Relaxed crystal structures

GdOBr (Pmmn), relaxed in PBE:
{"group": "Pmmn", "origin": 2, "cell": {"a": 3.92, "b": 4.229, "c": 10.088}, "sites": [["Gd", "2a", 0.25, 0.25, 0.1066], ["O", "2b", 0.25, 0.75, 0.0216], ["Br", "2b", 0.25, 0.75, 0.6851]]}

GdOI (Pmmn), relaxed in PBE:
{"group": "Pmmn", "origin": 2, "cell": {"a": 4.021, "b": 4.248, "c": 10.892}, "sites": [["Gd", "2a", 0.25, 0.25, 0.0958], ["O", "2b", 0.25, 0.75, 0.0167], ["I", "2b", 0.25, 0.75, 0.6887]]}

EuOCl (Pmmn), relaxed in PBE:
{"group": "Pmmn", "origin": 2, "cell": {"a": 3.899, "b": 4.287, "c": 9.238}, "sites": [["Eu", "2a", 0.25, 0.25, 0.1189], ["O", "2b", 0.25, 0.75, 0.0271], ["Cl", "2b", 0.25, 0.75, 0.6736]]}

CrO2 (Pmmn), relaxed in PBE:
{"group": "Pmmn", "origin": 2, "cell": {"a": 2.9, "b": 3.718, "c": 6.832}, "sites": [["Cr", "2a", 0.25, 0.25, 0.1514], ["O", "2b", 0.25, 0.75, 0.0733], ["O", "2b", 0.25, 0.75, 0.6972]]}
